Relaxed crystal structures

Tb3V (P4/mmm), relaxed in r2SCAN:
{"group": "P4/mmm", "cell": {"a": 5.257, "c": 4.01}, "sites": [["Tb", "1a", 0, 0, 0], ["Tb", "2e", 0, 0.5, 0.5], ["V", "1c", 0.5, 0.5, 0]]}

Tb3V (Pnma), relaxed in r2SCAN:
{"group": "Pnma", "cell": {"a": 6.575, "b": 10.669, "c": 6.457}, "sites": [["Tb", "4c", -0.0098, 0.25, 0.9024], ["Tb", "8d", 0.1953, 0.0317, 0.3121], ["V", "4c", 0.9363, 0.25, 0.417]]}
